Relaxed point defects in Ni3CoO6 (R-3)

Each is one defect in a periodic cell, named by the atoms that it adds and removes. Nearby atoms may have rearranged, and its site needn't be the most stable one. Unless it was free, the lattice is the bulk crystal's, which may come from another functional.

One O vacancy (Co8Ni24O47, net moment 24 μB), relaxed in r2SCAN:
79
Lattice="9.637 0 0 -14.4554 8.3459 0 -24.0924 13.9098 8.7869" pbc="T T T"
Ni 2.417 1.384 0.143
Ni 7.221 1.367 0.144
Ni -4.826 5.566 0.137
Ni -0.004 5.54 0.158
O -5.763 6.926 1.038
O -7.917 8.237 1.014
O -15.235 9.811 1.019
O 1.465 2.73 1.077
O -3.382 2.773 1.094
O -0.722 4.043 1.068
O -5.545 4.078 1.065
O -3.187 5.703 1.073
O -10.582 6.903 1.075
O -12.741 8.241 1.075
O -10.399 9.871 1.063
O -8.038 5.652 1.156
Ni -9.636 8.342 1.947
Ni -2.421 4.178 1.966
Ni 2.397 4.155 1.981
Ni -4.817 8.331 1.96
Ni -12.045 6.955 2.473
Ni -7.23 6.951 2.466
Ni -19.277 11.133 2.458
Ni -14.466 11.112 2.467
O -1.634 5.412 3.35
O -8.954 7.058 3.345
O -6.291 8.391 3.342
O -13.687 9.584 3.346
O -8.863 9.589 3.34
O -16.179 11.221 3.347
O -11.354 11.23 3.338
O -6.44 5.414 3.352
O -4.128 7.049 3.355
O -11.108 8.398 3.354
O -18.329 12.569 3.355
O -13.511 12.556 3.361
Co -7.234 9.733 4.249
Co -24.09 13.91 4.245
Co -12.058 9.744 4.252
Co -19.267 13.904 4.261
Co -4.828 8.344 4.543
Co -9.638 8.352 4.54
Co -21.676 12.517 4.544
Co -16.862 12.516 4.548
O -15.406 9.686 5.444
O -10.585 9.687 5.449
O -17.557 11.025 5.449
O -12.737 11.039 5.449
O -22.612 13.873 5.421
O -22.461 16.837 5.446
O -27.294 16.865 5.449
O -20.043 12.658 5.455
O -15.235 12.684 5.477
O -17.776 13.86 5.48
O -24.781 15.196 5.463
O -19.951 15.2 5.451
Ni -14.454 11.131 6.325
Ni -9.638 11.115 6.339
Ni -26.493 15.33 6.291
Ni -21.673 15.297 6.322
Ni -24.034 13.925 6.811
Ni -19.271 13.897 6.848
Ni -26.507 18.069 6.848
Ni -21.683 18.075 6.834
O -18.507 12.355 7.731
O -13.689 12.396 7.727
O -20.979 14 7.731
O -23.145 15.331 7.728
O -18.284 15.315 7.709
O -25.725 16.472 7.713
O -20.909 16.544 7.719
O -28.213 18.184 7.727
O -23.39 18.168 7.735
O -30.386 19.519 7.718
O -25.561 19.497 7.736
Ni -28.906 16.689 8.648
Ni -24.093 16.666 8.653
Ni -31.342 20.826 8.66
Ni -26.501 20.858 8.661
